Relaxed point defects in Co21Al2B6 (Fm-3m)

Each is one defect in a periodic cell, named by the atoms that it adds and removes. Nearby atoms may have rearranged, and its site needn't be the most stable one. Unless it was free, the lattice is the bulk crystal's, which may come from another functional.

Zn in place of one Al atom (Al7B24Co84Zn, net moment 107.8 μB), relaxed in r2SCAN:
116
Lattice="0 0 -10.3853 10.3853 0 0 0 -10.3853 0" pbc="T T T"
Co 8.609 -8.611 -10.384
Co 6.969 -6.967 -10.384
Co 3.418 -3.416 -10.384
Co 1.775 -1.777 -10.384
Co 3.971 -9.164 -9.164
Co 6.414 -9.165 -9.165
Co 1.221 -6.414 -9.164
Co 9.164 -6.412 -9.165
Co 1.22 -3.971 -9.165
Co 9.162 -3.969 -9.163
Co 3.973 -1.221 -9.165
Co 6.416 -1.223 -9.163
Co 8.609 -10.384 -8.611
Co 10.382 -8.612 -8.612
Co 5.196 -6.966 -8.612
Co 3.419 -5.19 -8.612
Co 6.969 -5.194 -8.611
Co 5.191 -3.416 -8.611
Co 0.001 -1.777 -8.611
Co 1.773 -0.003 -8.612
B 10.381 -5.188 -8.063
B 5.197 -0.005 -8.063
Zn 2.596 -7.789 -7.789
Al 7.789 -7.789 -7.789
Al 2.596 -2.596 -7.789
Al 7.789 -2.596 -7.789
B 5.197 -5.188 -7.515
B 10.381 -0.005 -7.515
Co 6.969 -10.384 -6.967
Co 5.196 -8.612 -6.966
Co 10.382 -6.966 -6.966
Co 1.773 -5.19 -6.966
Co 8.609 -5.194 -6.967
Co 0.001 -3.416 -6.967
Co 5.191 -1.777 -6.967
Co 3.419 -0.003 -6.966
Co 1.221 -9.164 -6.414
Co 9.164 -9.165 -6.412
Co 3.971 -6.414 -6.414
Co 6.414 -6.412 -6.412
Co 3.973 -3.971 -6.412
Co 6.416 -3.969 -6.415
Co 1.22 -1.221 -6.412
Co 9.162 -1.223 -6.415
Co 3.419 -8.612 -5.19
Co 6.969 -8.611 -5.194
B 10.381 -8.063 -5.188
B 5.197 -7.515 -5.188
Co 1.773 -6.966 -5.19
Co 8.609 -6.967 -5.194
B 2.87 -5.188 -5.188
B 7.517 -5.19 -5.19
Co 10.382 -5.189 -5.189
Co 1.775 -3.416 -5.194
Co 8.609 -3.416 -5.192
B 5.195 -2.868 -5.19
B 10.383 -2.324 -5.19
Co 3.418 -1.777 -5.194
Co 6.969 -1.776 -5.192
B 2.323 -0.005 -5.188
Co 5.196 -0.003 -5.189
B 8.061 -0.002 -5.19
Co 1.22 -9.165 -3.971
Co 9.162 -9.163 -3.969
Co 3.973 -6.412 -3.971
Co 6.416 -6.415 -3.969
Co 3.97 -3.969 -3.969
Co 6.414 -3.971 -3.971
Co 1.222 -1.223 -3.969
Co 9.164 -1.221 -3.971
Co 3.418 -10.384 -3.416
Co 5.191 -8.611 -3.416
Co 0.001 -6.967 -3.416
Co 1.775 -5.194 -3.416
Co 8.609 -5.192 -3.416
Co -0.001 -3.416 -3.416
Co 5.193 -1.776 -3.416
Co 6.969 -0.001 -3.416
B 5.195 -5.19 -2.868
B 10.383 -0.002 -2.868
Al 2.596 -7.789 -2.596
Al 7.789 -7.789 -2.596
Al 2.596 -2.596 -2.596
Al 7.789 -2.596 -2.596
B 10.383 -5.19 -2.324
B 5.195 -0.002 -2.324
Co 1.775 -10.384 -1.777
Co 0.001 -8.611 -1.777
Co 5.191 -6.967 -1.777
Co 3.418 -5.194 -1.777
Co 6.969 -5.192 -1.776
Co 5.193 -3.416 -1.776
Co -0.001 -1.776 -1.776
Co 8.609 -0.001 -1.776
Co 3.973 -9.165 -1.221
Co 6.416 -9.163 -1.223
Co 1.22 -6.412 -1.221
Co 9.162 -6.415 -1.223
Co 1.222 -3.969 -1.223
Co 9.164 -3.971 -1.221
Co 3.97 -1.223 -1.223
Co 6.414 -1.221 -1.221
Co 1.773 -8.612 -0.003
B 5.197 -8.063 -0.005
B 10.381 -7.515 -0.005
Co 3.419 -6.966 -0.003
B 2.323 -5.188 -0.005
Co 5.196 -5.189 -0.003
B 8.061 -5.19 -0.002
Co 6.969 -3.416 -0.001
B 10.383 -2.868 -0.002
B 5.195 -2.324 -0.002
Co 8.609 -1.776 -0.001
B 2.87 -0.005 -0.005
B 7.517 -0.002 -0.002
Co 10.382 -0.003 -0.003

Zn in place of one B atom (Al8B23Co84Zn, net moment 108.3 μB), relaxed in r2SCAN:
116
Lattice="0 0 -10.3853 10.3853 0 0 0 -10.3853 0" pbc="T T T"
Co 6.448 -9.161 -9.161
Co 1.21 -6.395 -9.152
Co 9.148 -6.401 -9.15
Co 1.21 -3.991 -9.152
Co 9.148 -3.984 -9.15
Co 6.448 -1.224 -9.161
Co 4.052 -9.05 -9.05
Co 4.052 -1.336 -9.05
Co 10.359 -8.603 -8.603
Co 5.22 -6.946 -8.601
Co 3.427 -5.193 -8.614
Co 6.966 -5.193 -8.604
Co 5.22 -3.439 -8.601
Co 10.359 -1.782 -8.603
Co 8.639 0 -8.618
Co 1.656 0 -8.464
B 10.371 -5.193 -8.029
B 5.23 0 -8.033
Al 7.785 -7.775 -7.775
Al 7.785 -2.611 -7.775
Al 2.564 -7.749 -7.749
Al 2.564 -2.636 -7.749
B 5.192 -5.193 -7.493
B 10.329 0 -7.433
Co 10.377 -6.959 -6.959
Co 1.785 -5.193 -6.966
Co 8.601 -5.193 -6.956
Co 10.377 -3.426 -6.959
Co 3.435 0 -6.97
Co 6.987 0 -6.968
Co 5.22 -8.601 -6.946
Co 5.22 -1.784 -6.946
Co 1.21 -9.152 -6.395
Co 9.148 -9.15 -6.401
Co 3.976 -6.41 -6.41
Co 6.417 -6.411 -6.411
Co 3.976 -3.976 -6.41
Co 6.417 -3.974 -6.411
Co 1.21 -1.233 -6.395
Co 9.148 -1.235 -6.401
Co 3.427 -8.614 -5.193
Co 6.966 -8.604 -5.193
B 10.371 -8.029 -5.193
B 5.192 -7.493 -5.193
Co 1.785 -6.966 -5.193
Co 8.601 -6.956 -5.193
Co 0.017 -5.193 -5.193
B 2.87 -5.193 -5.193
B 7.51 -5.193 -5.193
Co 1.785 -3.419 -5.193
Co 8.601 -3.43 -5.193
B 5.192 -2.892 -5.193
B 10.371 -2.357 -5.193
Co 3.427 -1.771 -5.193
Co 6.966 -1.781 -5.193
B 2.33 0 -5.193
Co 5.201 0 -5.193
B 8.053 0 -5.193
Co 1.21 -9.152 -3.991
Co 9.148 -9.15 -3.984
Co 3.976 -6.41 -3.976
Co 6.417 -6.411 -3.974
Co 3.976 -3.976 -3.976
Co 6.417 -3.974 -3.974
Co 1.21 -1.233 -3.991
Co 9.148 -1.235 -3.984
Co 5.22 -8.601 -3.439
Co 10.377 -6.959 -3.426
Co 1.785 -5.193 -3.419
Co 8.601 -5.193 -3.43
Co 10.377 -3.426 -3.426
Co 5.22 -1.784 -3.439
Co 3.435 0 -3.415
Co 6.987 0 -3.417
B 10.329 0 -2.953
B 5.192 -5.193 -2.892
Al 7.785 -7.775 -2.611
Al 2.564 -7.749 -2.636
Al 2.564 -2.636 -2.636
Al 7.785 -2.611 -2.611
B 10.371 -5.193 -2.357
B 5.23 0 -2.353
Co 1.656 0 -1.922
Co 10.359 -8.603 -1.782
Co 5.22 -6.946 -1.784
Co 3.427 -5.193 -1.771
Co 6.966 -5.193 -1.781
Co 5.22 -3.439 -1.784
Co 10.359 -1.782 -1.782
Co 8.639 0 -1.767
Co 4.052 -9.05 -1.336
Co 4.052 -1.336 -1.336
Co 6.448 -9.161 -1.224
Co 1.21 -6.395 -1.233
Co 9.148 -6.401 -1.235
Co 1.21 -3.991 -1.233
Co 9.148 -3.984 -1.235
Co 6.448 -1.224 -1.224
Co 8.639 -8.618 0
Co 1.656 -8.464 0
B 5.23 -8.033 0
B 10.329 -7.433 0
Co 3.435 -6.97 0
Co 6.987 -6.968 0
B 2.33 -5.193 0
Co 5.201 -5.193 0
B 8.053 -5.193 0
Co 3.435 -3.415 0
Co 6.987 -3.417 0
B 10.329 -2.953 0
B 5.23 -2.353 0
Co 1.656 -1.922 0
Co 8.639 -1.767 0
Co 0.094 0 0
Zn 2.84 0 0
B 7.527 0 0

Bi in place of one Co atom (Al8B24BiCo83, net moment 104.6 μB), relaxed in r2SCAN:
116
Lattice="0 0 -10.3853 10.3853 0 0 0 -10.3853 0" pbc="T T T"
Co 3.982 -9.159 -9.159
Co 6.403 -9.159 -9.159
Co 1.226 -6.403 -9.159
Co 9.159 -6.403 -9.159
Co 1.226 -3.982 -9.159
Co 9.159 -3.982 -9.159
Co 3.982 -1.226 -9.159
Co 6.403 -1.226 -9.159
Co 5.193 -6.964 -8.604
Co 3.421 -5.193 -8.604
Co 6.964 -5.193 -8.604
Co 5.193 -3.421 -8.604
Co 0 -8.546 -8.546
Co 0 -1.839 -8.546
Co 1.839 0 -8.546
Co 8.546 0 -8.546
B 0 -5.193 -8.054
B 5.193 0 -8.054
Al 2.592 -7.793 -7.793
Al 7.793 -7.793 -7.793
Al 2.592 -2.592 -7.793
Al 7.793 -2.592 -7.793
B 5.193 -5.193 -7.512
B 0 0 -7.476
Co 5.193 -8.604 -6.964
Co 1.782 -5.193 -6.964
Co 8.604 -5.193 -6.964
Co 5.193 -1.782 -6.964
Co 0 -6.949 -6.949
Co 0 -3.437 -6.949
Co 3.437 0 -6.949
Co 6.949 0 -6.949
Co 1.226 -9.159 -6.403
Co 9.159 -9.159 -6.403
Co 3.971 -6.414 -6.414
Co 6.414 -6.414 -6.414
Co 3.971 -3.971 -6.414
Co 6.414 -3.971 -6.414
Co 1.226 -1.226 -6.403
Co 9.159 -1.226 -6.403
Co 3.421 -8.604 -5.193
Co 6.964 -8.604 -5.193
B 0 -8.054 -5.193
B 5.193 -7.512 -5.193
Co 1.782 -6.964 -5.193
Co 8.604 -6.964 -5.193
Co 0 -5.193 -5.193
B 2.874 -5.193 -5.193
B 7.512 -5.193 -5.193
Co 1.782 -3.421 -5.193
Co 8.604 -3.421 -5.193
B 5.193 -2.874 -5.193
B 0 -2.331 -5.193
Co 3.421 -1.782 -5.193
Co 6.964 -1.782 -5.193
B 2.331 0 -5.193
Co 5.193 0 -5.193
B 8.054 0 -5.193
Co 1.226 -9.159 -3.982
Co 9.159 -9.159 -3.982
Co 3.971 -6.414 -3.971
Co 6.414 -6.414 -3.971
Co 3.971 -3.971 -3.971
Co 6.414 -3.971 -3.971
Co 1.226 -1.226 -3.982
Co 9.159 -1.226 -3.982
Co 5.193 -8.604 -3.421
Co 0 -6.949 -3.437
Co 1.782 -5.193 -3.421
Co 8.604 -5.193 -3.421
Co 0 -3.437 -3.437
Co 5.193 -1.782 -3.421
Co 3.437 0 -3.437
Co 6.949 0 -3.437
B 5.193 -5.193 -2.874
B 0 0 -2.909
Al 2.592 -7.793 -2.592
Al 7.793 -7.793 -2.592
Al 2.592 -2.592 -2.592
Al 7.793 -2.592 -2.592
B 0 -5.193 -2.331
B 5.193 0 -2.331
Co 0 -8.546 -1.839
Co 5.193 -6.964 -1.782
Co 3.421 -5.193 -1.782
Co 6.964 -5.193 -1.782
Co 5.193 -3.421 -1.782
Co 0 -1.839 -1.839
Co 1.839 0 -1.839
Co 8.546 0 -1.839
Co 3.982 -9.159 -1.226
Co 6.403 -9.159 -1.226
Co 1.226 -6.403 -1.226
Co 9.159 -6.403 -1.226
Co 1.226 -3.982 -1.226
Co 9.159 -3.982 -1.226
Co 3.982 -1.226 -1.226
Co 6.403 -1.226 -1.226
Co 1.839 -8.546 0
Co 8.546 -8.546 0
B 5.193 -8.054 0
B 0 -7.476 0
Co 3.437 -6.949 0
Co 6.949 -6.949 0
B 2.331 -5.193 0
Co 5.193 -5.193 0
B 8.054 -5.193 0
Co 3.437 -3.437 0
Co 6.949 -3.437 0
B 0 -2.909 0
B 5.193 -2.331 0
Co 1.839 -1.839 0
Co 8.546 -1.839 0
Bi 0 0 0
B 2.909 0 0
B 7.476 0 0

Bi in place of one Al atom (Al7B24BiCo84, net moment 106.7 μB), relaxed in r2SCAN:
116
Lattice="0 0 -10.3853 10.3853 0 0 0 -10.3853 0" pbc="T T T"
Co 4.026 -9.219 -9.219
Co 6.44 -9.168 -9.168
Co 1.166 -6.359 -9.219
Co 9.138 -6.41 -9.168
Co 9.162 -3.97 -9.172
Co 1.218 -3.945 -9.168
Co 3.975 -1.248 -9.168
Co 6.415 -1.223 -9.172
Co 10.321 -8.62 -8.62
Co 5.257 -6.958 -8.62
Co 6.972 -5.178 -8.609
Co 3.427 -5.128 -8.62
Co 5.207 -3.413 -8.609
Co 10.371 -1.779 -8.609
Co 1.765 -0.065 -8.62
Co 8.606 -0.014 -8.609
B 10.379 -5.186 -8.06
B 5.199 -0.006 -8.06
Bi 2.596 -7.789 -7.789
Al 7.789 -7.789 -7.789
Al 2.596 -2.596 -7.789
Al 7.789 -2.596 -7.789
B 5.199 -5.186 -7.517
B 10.379 -0.006 -7.517
Co 5.257 -8.62 -6.958
Co 10.321 -6.958 -6.958
Co 8.606 -5.178 -6.969
Co 1.765 -5.128 -6.958
Co 10.371 -3.413 -6.969
Co 5.207 -1.779 -6.969
Co 3.427 -0.065 -6.958
Co 6.972 -0.014 -6.969
Co 1.166 -9.219 -6.359
Co 9.138 -9.168 -6.41
Co 4.026 -6.359 -6.359
Co 6.44 -6.41 -6.41
Co 6.415 -3.97 -6.406
Co 3.975 -3.945 -6.41
Co 1.218 -1.248 -6.41
Co 9.162 -1.223 -6.406
Co 6.972 -8.609 -5.178
B 10.379 -8.06 -5.186
B 5.199 -7.517 -5.186
Co 8.606 -6.969 -5.178
B 2.868 -5.186 -5.186
B 7.53 -5.187 -5.187
Co 10.377 -5.185 -5.185
Co 1.776 -3.413 -5.178
Co 8.606 -3.414 -5.186
B 5.198 -2.855 -5.187
B 10.38 -2.338 -5.187
Co 3.417 -1.779 -5.178
Co 6.971 -1.779 -5.186
B 2.325 -0.006 -5.186
Co 5.201 -0.008 -5.185
B 8.047 -0.006 -5.187
Co 3.427 -8.62 -5.128
Co 1.765 -6.958 -5.128
Co 9.162 -9.172 -3.97
Co 6.415 -6.406 -3.97
Co 3.979 -3.97 -3.97
Co 6.418 -3.967 -3.967
Co 1.213 -1.223 -3.97
Co 9.16 -1.225 -3.967
Co 1.218 -9.168 -3.945
Co 3.975 -6.41 -3.945
Co 5.207 -8.609 -3.413
Co 10.371 -6.969 -3.413
Co 1.776 -5.178 -3.413
Co 8.606 -5.186 -3.414
Co 10.379 -3.414 -3.414
Co 5.199 -1.779 -3.414
Co 3.417 -0.014 -3.413
Co 6.971 -0.006 -3.414
B 5.198 -5.187 -2.855
B 10.38 -0.006 -2.855
Al 2.596 -7.789 -2.596
Al 7.789 -7.789 -2.596
Al 2.596 -2.596 -2.596
Al 7.789 -2.596 -2.596
B 10.38 -5.187 -2.338
B 5.198 -0.006 -2.338
Co 10.371 -8.609 -1.779
Co 5.207 -6.969 -1.779
Co 3.417 -5.178 -1.779
Co 6.971 -5.186 -1.779
Co 5.199 -3.414 -1.779
Co 10.379 -1.779 -1.779
Co 1.776 -0.014 -1.779
Co 8.606 -0.006 -1.779
Co 3.975 -9.168 -1.248
Co 6.415 -9.172 -1.223
Co 1.218 -6.41 -1.248
Co 9.162 -6.406 -1.223
Co 1.213 -3.97 -1.223
Co 9.16 -3.967 -1.225
Co 3.979 -1.223 -1.223
Co 6.418 -1.225 -1.225
Co 1.765 -8.62 -0.065
Co 3.427 -6.958 -0.065
Co 8.606 -8.609 -0.014
B 5.199 -8.06 -0.006
B 10.379 -7.517 -0.006
Co 6.972 -6.969 -0.014
B 2.325 -5.186 -0.006
Co 5.201 -5.185 -0.008
B 8.047 -5.187 -0.006
Co 3.417 -3.413 -0.014
Co 6.971 -3.414 -0.006
B 10.38 -2.855 -0.006
B 5.198 -2.338 -0.006
Co 1.776 -1.779 -0.014
Co 8.606 -1.779 -0.006
B 2.868 -0.006 -0.006
B 7.53 -0.006 -0.006
Co 10.377 -0.008 -0.008

Bi in place of one B atom (Al8B23BiCo84, net moment 106.4 μB), relaxed in r2SCAN:
116
Lattice="0 0 -10.3853 10.3853 0 0 0 -10.3853 0" pbc="T T T"
Bi 3.056 -10.382 -10.383
Co 6.457 -9.155 -9.156
Co 1.186 -6.377 -9.161
Co 9.141 -6.395 -9.153
Co 1.187 -4.005 -9.161
Co 9.141 -3.987 -9.153
Co 6.457 -1.227 -9.156
Co 4.093 -8.881 -8.881
Co 4.093 -1.502 -8.884
Co 8.619 -10.384 -8.617
Co 10.349 -8.589 -8.59
Co 5.283 -6.903 -8.601
Co 3.44 -5.192 -8.617
Co 6.98 -5.19 -8.595
Co 5.282 -3.48 -8.6
Co 10.35 -1.793 -8.59
Co 1.622 -10.384 -8.421
B 10.363 -5.191 -8.025
B 5.243 0.001 -8.026
Al 7.817 -7.779 -7.78
Al 7.816 -2.603 -7.78
Al 2.45 -7.701 -7.701
Al 2.451 -2.682 -7.701
B 10.305 0.001 -7.46
B 5.187 -5.192 -7.447
Co 6.992 -10.384 -6.961
Co 10.368 -6.958 -6.958
Co 1.782 -5.191 -6.971
Co 10.368 -3.425 -6.958
Co 5.283 -8.6 -6.903
Co 8.61 -5.191 -6.949
Co 5.283 -1.784 -6.904
Co 3.45 0 -6.94
Co 1.186 -9.161 -6.378
Co 9.141 -9.152 -6.396
Co 3.969 -6.415 -6.415
Co 6.434 -6.411 -6.412
Co 3.97 -3.969 -6.415
Co 6.434 -3.972 -6.411
Co 1.186 -1.222 -6.378
Co 9.14 -1.231 -6.396
Co 3.44 -8.617 -5.192
Co 6.98 -8.595 -5.191
B 10.363 -8.024 -5.192
B 5.187 -7.447 -5.192
Co 1.782 -6.97 -5.192
Co 8.61 -6.948 -5.192
Co 0.032 -5.192 -5.192
B 2.879 -5.192 -5.192
B 7.519 -5.192 -5.192
Co 1.781 -3.413 -5.192
Co 8.61 -3.434 -5.192
B 5.186 -2.936 -5.192
B 10.363 -2.358 -5.192
Co 3.44 -1.767 -5.192
Co 6.98 -1.788 -5.191
B 2.316 0.001 -5.192
Co 5.224 0 -5.191
B 8.059 0.001 -5.192
Co 1.187 -9.161 -4.005
Co 9.141 -9.152 -3.987
Co 3.969 -6.415 -3.969
Co 6.434 -6.411 -3.972
Co 3.97 -3.969 -3.97
Co 6.434 -3.972 -3.973
Co 1.187 -1.222 -4.005
Co 9.141 -1.231 -3.987
Co 5.282 -8.6 -3.481
Co 5.282 -1.784 -3.48
Co 6.992 -10.384 -3.422
Co 10.368 -6.958 -3.425
Co 1.781 -5.191 -3.413
Co 8.61 -5.191 -3.435
Co 10.368 -3.425 -3.425
Co 3.45 0 -3.445
B 5.186 -5.192 -2.937
B 10.306 0.001 -2.924
Al 2.45 -7.7 -2.682
Al 2.453 -2.682 -2.683
Al 7.816 -7.779 -2.604
Al 7.815 -2.603 -2.604
B 10.363 -5.191 -2.359
B 5.244 0.001 -2.357
Co 1.624 -10.384 -1.963
Co 8.619 -10.384 -1.766
Co 10.35 -8.59 -1.793
Co 5.283 -6.904 -1.784
Co 3.44 -5.192 -1.767
Co 6.98 -5.19 -1.789
Co 5.282 -3.479 -1.785
Co 10.351 -1.792 -1.793
Co 4.093 -8.883 -1.503
Co 4.093 -1.499 -1.499
Co 6.457 -9.156 -1.227
Co 1.185 -6.377 -1.222
Co 9.14 -6.395 -1.231
Co 1.187 -4.005 -1.223
Co 9.141 -3.987 -1.231
Co 6.457 -1.227 -1.227
Co 0.074 -10.384 0.001
B 7.531 -10.384 0.001
Co 8.619 -8.617 0.001
Co 1.621 -8.42 0.001
B 5.242 -8.026 0.001
B 10.304 -7.46 0.001
Co 6.991 -6.961 0.001
Co 3.45 -6.94 0
B 2.316 -5.192 0.001
Co 5.224 -5.191 0
B 8.059 -5.191 0
Co 3.45 -3.445 0
Co 6.992 -3.421 0.001
B 10.306 -2.923 0.001
B 5.244 -2.357 0
Co 1.625 -1.963 0.001
Co 8.619 -1.766 0.001

Au in place of one Co atom (Al8AuB24Co83, net moment 104.6 μB), relaxed in r2SCAN:
116
Lattice="0 0 -10.3853 10.3853 0 0 0 -10.3853 0" pbc="T T T"
Co 3.976 -9.162 -9.162
Co 6.41 -9.162 -9.162
Co 1.223 -6.41 -9.162
Co 9.162 -6.41 -9.162
Co 1.223 -3.976 -9.162
Co 9.162 -3.976 -9.162
Co 3.976 -1.223 -9.162
Co 6.41 -1.223 -9.162
Co 0 -8.57 -8.57
Co 5.193 -6.968 -8.607
Co 3.417 -5.193 -8.607
Co 6.968 -5.193 -8.607
Co 5.193 -3.417 -8.607
Co 0 -1.815 -8.57
Co 1.815 0 -8.57
Co 8.57 0 -8.57
B 0 -5.193 -8.06
B 5.193 0 -8.06
Al 2.596 -7.789 -7.789
Al 7.789 -7.789 -7.789
Al 2.596 -2.596 -7.789
Al 7.789 -2.596 -7.789
B 5.193 -5.193 -7.519
B 0 0 -7.501
Co 5.193 -8.607 -6.968
Co 0 -6.958 -6.958
Co 1.779 -5.193 -6.968
Co 8.607 -5.193 -6.968
Co 0 -3.428 -6.958
Co 5.193 -1.779 -6.968
Co 3.428 0 -6.958
Co 6.958 0 -6.958
Co 1.223 -9.162 -6.41
Co 9.162 -9.162 -6.41
Co 3.971 -6.414 -6.414
Co 6.414 -6.414 -6.414
Co 3.971 -3.971 -6.414
Co 6.414 -3.971 -6.414
Co 1.223 -1.223 -6.41
Co 9.162 -1.223 -6.41
Co 3.417 -8.607 -5.193
Co 6.968 -8.607 -5.193
B 0 -8.06 -5.193
B 5.193 -7.519 -5.193
Co 1.779 -6.968 -5.193
Co 8.607 -6.968 -5.193
Co 0 -5.193 -5.193
B 2.867 -5.193 -5.193
B 7.519 -5.193 -5.193
Co 1.779 -3.417 -5.193
Co 8.607 -3.417 -5.193
B 5.193 -2.867 -5.193
B 0 -2.326 -5.193
Co 3.417 -1.779 -5.193
Co 6.968 -1.779 -5.193
B 2.326 0 -5.193
Co 5.193 0 -5.193
B 8.06 0 -5.193
Co 1.223 -9.162 -3.976
Co 9.162 -9.162 -3.976
Co 3.971 -6.414 -3.971
Co 6.414 -6.414 -3.971
Co 3.971 -3.971 -3.971
Co 6.414 -3.971 -3.971
Co 1.223 -1.223 -3.976
Co 9.162 -1.223 -3.976
Co 5.193 -8.607 -3.417
Co 0 -6.958 -3.428
Co 1.779 -5.193 -3.417
Co 8.607 -5.193 -3.417
Co 0 -3.428 -3.428
Co 5.193 -1.779 -3.417
Co 3.428 0 -3.428
Co 6.958 0 -3.428
B 5.193 -5.193 -2.867
B 0 0 -2.884
Al 2.596 -7.789 -2.596
Al 7.789 -7.789 -2.596
Al 2.596 -2.596 -2.596
Al 7.789 -2.596 -2.596
B 0 -5.193 -2.326
B 5.193 0 -2.326
Co 0 -8.57 -1.815
Co 5.193 -6.968 -1.779
Co 3.417 -5.193 -1.779
Co 6.968 -5.193 -1.779
Co 5.193 -3.417 -1.779
Co 0 -1.815 -1.815
Co 1.815 0 -1.815
Co 8.57 0 -1.815
Co 3.976 -9.162 -1.223
Co 6.41 -9.162 -1.223
Co 1.223 -6.41 -1.223
Co 9.162 -6.41 -1.223
Co 1.223 -3.976 -1.223
Co 9.162 -3.976 -1.223
Co 3.976 -1.223 -1.223
Co 6.41 -1.223 -1.223
Co 1.815 -8.57 0
Co 8.57 -8.57 0
B 5.193 -8.06 0
B 0 -7.501 0
Co 3.428 -6.958 0
Co 6.958 -6.958 0
B 2.326 -5.193 0
Co 5.193 -5.193 0
B 8.06 -5.193 0
Co 3.428 -3.428 0
Co 6.958 -3.428 0
B 0 -2.884 0
B 5.193 -2.326 0
Co 1.815 -1.815 0
Co 8.57 -1.815 0
Au 0 0 0
B 2.884 0 0
B 7.501 0 0

Au in place of one Al atom (Al7AuB24Co84, net moment 109.7 μB), relaxed in r2SCAN:
116
Lattice="0 0 -10.3853 10.3853 0 0 0 -10.3853 0" pbc="T T T"
Co 8.608 -8.615 -10.383
Co 6.975 -6.96 -10.384
Co 3.426 -3.412 -10.383
Co 1.772 -1.779 -10.384
Co 4.019 -9.208 -9.208
Co 6.427 -9.163 -9.163
Co 1.179 -6.368 -9.208
Co 9.158 -6.413 -9.164
Co 1.223 -3.96 -9.163
Co 9.161 -3.965 -9.164
Co 3.973 -1.229 -9.164
Co 6.421 -1.225 -9.164
Co 8.608 -10.383 -8.615
Co 10.372 -8.62 -8.62
Co 5.21 -6.956 -8.621
Co 3.43 -5.177 -8.62
Co 6.975 -5.193 -8.615
Co 5.193 -3.412 -8.615
Co 0.002 -1.779 -8.615
Co 1.766 -0.016 -8.62
B 10.363 -5.164 -8.052
B 5.223 -0.024 -8.053
Au 2.601 -7.787 -7.788
Al 7.792 -7.788 -7.788
Al 2.599 -2.595 -7.788
Al 7.791 -2.595 -7.789
B 5.222 -5.165 -7.523
B 10.362 -0.025 -7.526
Co 6.975 -10.384 -6.961
Co 5.212 -8.62 -6.956
Co 10.373 -6.956 -6.957
Co 1.766 -5.174 -6.956
Co 8.609 -5.193 -6.962
Co 0.002 -3.411 -6.961
Co 5.193 -1.778 -6.962
Co 3.43 -0.012 -6.957
Co 1.179 -9.207 -6.369
Co 9.158 -9.163 -6.413
Co 4.019 -6.367 -6.367
Co 6.426 -6.413 -6.413
Co 3.973 -3.961 -6.413
Co 6.422 -3.965 -6.412
Co 1.223 -1.229 -6.413
Co 9.161 -1.225 -6.413
Co 3.43 -8.62 -5.177
Co 6.976 -8.615 -5.192
B 10.363 -8.052 -5.165
B 5.222 -7.524 -5.166
Co 1.766 -6.956 -5.175
Co 8.609 -6.961 -5.193
B 2.86 -5.165 -5.166
B 7.512 -5.184 -5.185
Co 10.38 -5.184 -5.185
Co 1.772 -3.411 -5.192
Co 8.612 -3.415 -5.188
B 5.202 -2.874 -5.185
B 10.38 -2.316 -5.184
Co 3.425 -1.778 -5.194
Co 6.971 -1.774 -5.188
B 2.333 -0.024 -5.165
Co 5.201 -0.005 -5.185
B 8.07 -0.006 -5.184
Co 1.223 -9.163 -3.961
Co 9.161 -9.163 -3.966
Co 3.974 -6.412 -3.962
Co 6.422 -6.412 -3.965
Co 3.974 -3.965 -3.965
Co 6.42 -3.966 -3.967
Co 1.223 -1.225 -3.966
Co 9.162 -1.224 -3.967
Co 3.426 -10.383 -3.412
Co 5.193 -8.614 -3.412
Co 0.002 -6.96 -3.412
Co 1.772 -5.192 -3.411
Co 8.611 -5.188 -3.416
Co 10.383 -3.415 -3.416
Co 5.198 -1.775 -3.416
Co 6.971 -0.003 -3.416
B 5.202 -5.184 -2.874
B 10.38 -0.006 -2.874
Al 2.598 -7.788 -2.596
Al 7.791 -7.789 -2.596
Al 2.597 -2.595 -2.596
Al 7.791 -2.595 -2.596
B 10.38 -5.184 -2.317
B 5.202 -0.006 -2.317
Co 1.771 -10.384 -1.78
Co 0.002 -8.615 -1.78
Co 5.192 -6.961 -1.778
Co 3.425 -5.194 -1.778
Co 6.97 -5.188 -1.775
Co 5.198 -3.416 -1.775
Co 10.383 -1.775 -1.775
Co 8.611 -0.003 -1.776
Co 3.973 -9.163 -1.23
Co 6.421 -9.164 -1.226
Co 1.223 -6.413 -1.23
Co 9.161 -6.412 -1.226
Co 1.223 -3.965 -1.225
Co 9.162 -3.966 -1.224
Co 3.974 -1.225 -1.226
Co 6.42 -1.224 -1.224
Co 1.766 -8.62 -0.017
B 5.222 -8.054 -0.024
B 10.363 -7.526 -0.026
Co 3.43 -6.956 -0.012
B 2.331 -5.165 -0.025
Co 5.201 -5.185 -0.006
B 8.07 -5.184 -0.007
Co 6.97 -3.416 -0.003
B 10.38 -2.874 -0.007
B 5.202 -2.316 -0.006
Co 8.611 -1.775 -0.004
B 2.859 -0.024 -0.026
B 7.512 -0.006 -0.007
Co 10.38 -0.006 -0.007
